Relaxed surfaces of TcNb5Ni2B6 (Amm2)

Miller indices refer to the conventional cell with roughly a = 10.9 Å, b = 3.2 Å, c = 8.6 Å. A slab's termination, or an adsorbate's site, needn't be the most stable one. Unless it was free, the lattice is the bulk crystal's, which may come from another functional.

A (013) slab (30 B, 25 Nb, 10 Ni and 5 Tc atoms), relaxed in r2SCAN with the first 18 atoms held:
70
Lattice="6.4996 0 0 0 10.9537 0 0 0 24.4136" pbc="T T F"
B 3.996 3.891 10.571
B 3.996 7.063 10.571
B 4.988 1.558 11.692
B 4.988 9.396 11.692
Nb 0.863 1.558 11.926
Nb 0.863 9.395 11.926
B 0.892 5.477 11.959
Tc 3.285 0 12.214
Ni 3.286 2.673 12.215
Nb 3.283 5.477 12.212
Ni 3.286 8.28 12.215
B 5.651 0 12.44
Nb 5.693 3.881 12.487
Nb 5.693 7.073 12.487
B 1.568 3.891 12.722
B 1.568 7.063 12.722
B 2.561 1.558 13.842
B 2.561 9.396 13.842
B 3.876 0 7.548
B 3.34 1.627 7.466
B 3.34 9.327 7.466
Nb 5.644 1.515 7.751
B 5.718 5.477 7.788
Nb 5.644 9.439 7.751
Ni 1.592 2.636 7.957
Nb 1.604 5.477 7.96
Ni 1.592 8.318 7.957
Tc 1.702 0 8.121
Nb 4.032 3.88 8.149
Nb 4.032 7.073 8.149
B 6.417 3.926 8.238
B 6.417 7.027 8.238
B 0.89 1.533 9.564
B 0.89 9.421 9.564
Nb 3.302 1.536 9.81
B 3.311 5.477 9.786
Nb 3.302 9.417 9.81
Ni 5.713 2.691 10.044
Ni 5.713 8.263 10.044
Tc 5.681 0 10.112
Nb 5.698 5.477 10.097
B 1.561 0 10.307
Nb 1.613 3.884 10.295
Nb 1.613 7.07 10.295
Nb 4.947 1.566 14.1
B 4.986 5.477 14.125
Nb 4.947 9.388 14.1
Tc 0.898 0 14.288
Ni 0.837 2.689 14.41
Nb 0.869 5.477 14.406
Ni 0.837 8.265 14.41
B 3.193 0 14.568
Nb 3.259 3.918 14.607
Nb 3.259 7.036 14.607
B 5.639 3.912 14.872
B 5.639 7.041 14.872
Tc 5.004 0 16.178
B 0.131 1.538 16.19
Nb 2.535 1.551 16.219
B 0.131 9.416 16.19
Nb 2.535 9.402 16.219
Ni 4.945 2.733 16.468
B 2.52 5.477 16.451
Nb 4.919 5.477 16.489
Ni 4.945 8.221 16.468
B 0.779 0 16.582
Nb 0.843 3.862 16.79
Nb 0.843 7.091 16.79
B 3.164 3.809 16.876
B 3.164 7.144 16.876

A (100) slab (6 B, 5 Nb, 2 Ni and 1 Tc atoms), relaxed in r2SCAN with the first 5 atoms held:
14
Lattice="3.2432 0 0 1.6216 4.3103 0 0 0 24.5259" pbc="T T F"
B 1.622 0.732 11.621
Nb 3.243 2.482 11.622
Ni 1.622 4.305 12.736
Nb 1.622 1.794 13.944
B 3.243 3.545 13.954
Ni 3.243 0.054 7.533
B 1.622 0.722 8.516
Nb 3.243 2.513 8.525
B 1.622 1.744 10.041
Tc 1.622 4.28 10.106
B 3.243 2.508 15.499
Nb 3.243 0.008 15.572
B 3.243 3.47 17.007
Nb 1.622 1.851 17.081

A (001) slab (18 B, 15 Nb, 6 Ni and 3 Tc atoms), relaxed in r2SCAN with the first 14 atoms held:
42
Lattice="3.2432 0 0 0 10.9537 0 0 0 26.7113" pbc="T T F"
B 1.622 0 11.7
Nb 1.622 3.881 11.763
Nb 1.622 7.073 11.763
Nb 0 1.558 12.451
B 0 5.477 12.495
Nb 0 9.395 12.451
B 0 3.891 13.514
B 0 7.063 13.514
Tc 1.622 0 14.273
Ni 1.622 2.673 14.274
Nb 1.622 5.477 14.27
Ni 1.622 8.28 14.274
B 0 1.558 15.011
B 0 9.396 15.011
Nb 0 3.947 7.457
Nb 0 7.007 7.457
B 0 0 7.745
Nb 1.622 1.551 8.117
Nb 1.622 9.403 8.117
B 1.622 5.477 8.248
B 1.622 3.893 9.155
B 1.622 7.061 9.155
Ni 0 2.687 9.929
Ni 0 8.267 9.929
Tc 0 0 10.038
Nb 0 5.477 9.966
B 1.622 1.554 10.674
B 1.622 9.4 10.674
B 0 0 16.03
Nb 0 3.896 16.115
Nb 0 7.058 16.115
Nb 1.622 1.584 16.724
Nb 1.622 9.369 16.724
B 1.622 5.477 16.861
B 1.622 3.922 17.871
B 1.622 7.031 17.871
Tc 0 0 18.536
Ni 0 2.629 18.647
Nb 0 5.477 18.564
Ni 0 8.325 18.647
B 1.622 1.466 19.059
B 1.622 9.488 19.059

A (113) slab (30 B, 25 Nb, 10 Ni and 5 Tc atoms), relaxed in r2SCAN with the first 27 atoms held:
70
Lattice="6.4996 0 0 2.4275 11.1628 0 0 0 25.0436" pbc="T T F"
B 0.916 0.387 10.594
B 6.423 6.004 10.555
Nb 3.291 0.343 10.824
Tc 8.14 9.921 10.807
B 4.007 9.877 11.028
Ni 5.713 1.381 11.322
B 3.32 4.181 11.611
Nb 1.621 2.514 11.821
Nb 5.71 4.132 11.859
B 3.996 2.478 12.054
B 7.416 8.078 12.104
Nb 3.291 8.032 12.334
Nb 1.621 5.645 12.436
Ni 5.713 6.883 12.403
B 3.996 5.59 12.665
B 7.416 11.136 12.704
Tc 5.713 9.506 12.917
Nb 3.291 11.091 12.934
B 8.079 9.463 13.138
Ni 3.286 0.966 13.433
B 0.892 3.767 13.721
Nb 5.693 2.099 13.932
Nb 3.283 3.718 13.97
B 1.568 2.064 14.165
B 4.988 7.664 14.214
Nb 7.363 7.618 14.444
Ni 3.286 6.469 14.513
B 1.665 4.98 7.549
Nb 6.506 3.441 7.641
Nb 4.043 4.99 7.717
B 2.315 3.446 7.943
B 5.779 8.8 7.924
Nb 6.46 6.48 8.196
Ni 4.021 7.722 8.236
Nb 8.078 8.87 8.22
B 2.328 6.442 8.277
B 6.308 10.383 8.272
B 3.34 0.801 8.526
Nb 5.677 0.655 8.803
Tc 4.112 10.31 8.883
Ni 1.651 1.82 9.056
B 5.738 4.602 9.491
Nb 4.042 2.908 9.606
Nb 1.625 4.568 9.836
B 6.43 2.892 9.912
B 3.33 8.519 10.017
Nb 4.049 6.071 10.295
Ni 1.65 7.292 10.272
Nb 5.748 8.472 10.254
Nb 5.681 5.21 14.495
B 1.565 5.154 14.759
B 4.95 10.752 14.83
Tc 3.321 9.117 14.921
Nb 7.366 10.69 15.05
B 5.621 9.057 15.197
Ni 0.807 0.593 15.724
Nb 3.248 1.719 16.016
B 4.944 3.382 15.971
Nb 0.849 3.316 16.058
B 5.532 1.706 16.21
Ni 7.388 6.005 16.548
B 2.591 7.199 16.523
Nb 4.997 7.23 16.536
Nb 3.274 4.839 16.654
B 5.588 4.908 16.74
Tc 7.446 8.694 16.772
B 2.624 10.162 16.92
Nb 5.03 10.203 17.077
B 3.235 8.629 17.184
Ni 5.177 0.179 17.397

A (311) slab (30 B, 25 Nb, 10 Ni and 5 Tc atoms), relaxed in r2SCAN with the first 22 atoms held:
70
Lattice="4.6052 0 0 -1.1792 14.2447 0 0 0 26.1964" pbc="T T F"
Nb 0.039 2.785 11.11
Tc 2.315 4.543 11.433
B 3.577 6.545 11.462
B 2.435 2.209 11.804
Ni 1.174 0.547 12.058
B 3.318 13.056 12.241
B 2.176 8.676 12.548
Nb 3.454 10.696 12.599
Nb 1.108 12.487 12.941
B 3.371 3.182 13.071
Nb 0.039 5.181 13.103
Ni 2.316 6.599 13.142
Nb -0.034 8.093 13.234
B 1.222 10.125 13.286
Nb 3.502 0.844 13.445
Tc 1.173 2.603 13.767
B 2.435 4.605 13.796
B 1.293 0.268 14.138
Ni 3.458 12.851 14.393
B 2.176 11.115 14.575
B 1.034 6.736 14.882
Nb 2.312 8.755 14.933
Ni 3.372 4.294 7.544
B 2.137 2.67 7.647
Nb 2.309 0.341 7.953
B -0.056 12.53 8.008
Nb -0.054 2.146 8.262
B 1.145 7.031 8.519
Nb 2.382 9.007 8.504
Ni -0.006 10.511 8.535
Nb 2.26 11.945 8.532
B -1.046 13.995 8.525
Nb 1.211 4.726 8.8
B 0.163 8.415 8.968
Tc 3.481 6.478 9.237
B 3.589 4.158 9.499
Ni 2.31 2.478 9.756
B 1.03 0.754 9.88
B 3.31 10.63 10.211
Nb 0.007 12.647 10.3
Nb 3.434 0.179 10.553
B -0.062 5.119 10.761
Nb 1.187 7.134 10.834
Ni 3.476 8.574 10.808
Nb 1.108 10.022 10.866
B 2.367 12.064 10.923
Nb -0.023 10.555 15.296
B 2.241 1.254 15.411
Nb 3.507 3.267 15.466
Ni 1.163 4.654 15.51
Nb 3.416 6.152 15.555
B 0.059 8.199 15.647
Nb 1.222 13.172 15.782
Tc 0.054 0.687 16.01
B 1.31 2.669 16.114
B -0.975 12.575 16.454
Ni 2.333 10.871 16.65
B 1.007 9.149 16.96
Nb 1.151 6.811 17.244
B -0.173 4.828 17.397
Ni 0.063 2.735 17.749
Nb 3.39 8.646 17.654
Nb 2.394 1.34 17.764
Nb 2.243 4.224 17.919
B 3.464 6.252 17.871
B -0.05 13.606 17.937
Nb 0.171 11.266 18.117
Tc 2.386 13.061 18.109
B 0.107 0.75 18.281
B 2.587 10.966 18.628

A (102) slab (18 B, 15 Nb, 6 Ni and 3 Tc atoms), relaxed in r2SCAN with the first 14 atoms held:
42
Lattice="3.2432 0 0 1.6216 11.7712 0 0 0 25.929" pbc="T T F"
Nb 1.622 1.037 11.401
Ni 3.243 5.642 11.548
Nb 1.622 10.395 11.611
Tc 3.243 3.154 12.526
B 1.622 4.875 12.642
Nb 1.622 7.425 12.78
B 3.243 9.178 12.876
B 3.243 11.027 13.245
Ni 3.243 0.667 13.505
B 1.622 1.975 13.783
B 1.622 3.791 14.143
Nb 3.243 5.516 14.271
B 3.243 8.076 14.406
Nb 1.622 9.828 14.528
Nb 1.622 11.24 7.527
Nb 3.243 8.913 7.614
Ni 1.622 3.946 7.667
B 3.243 3.211 8.582
Tc 1.622 1.489 8.651
Nb 3.243 5.877 8.703
B 1.622 7.644 8.861
B 1.622 9.442 9.223
Ni 3.243 10.797 9.53
B 3.243 0.364 9.801
B 3.243 2.226 10.131
Nb 1.622 3.979 10.244
B 1.622 6.49 10.324
Nb 3.243 8.244 10.515
Nb 3.243 2.601 15.429
Ni 1.622 7.25 15.545
Nb 1.622 0.204 15.642
Tc 1.622 4.72 16.487
B 3.243 6.527 16.615
Nb 3.243 9.004 16.837
B 1.622 10.799 16.868
B 3.243 0.845 17.322
Ni 1.622 2.259 17.521
B 3.243 3.652 17.598
B 3.243 5.364 17.995
Nb 1.622 6.99 18.209
B 1.622 9.736 18.286
Nb 3.243 11.335 18.493
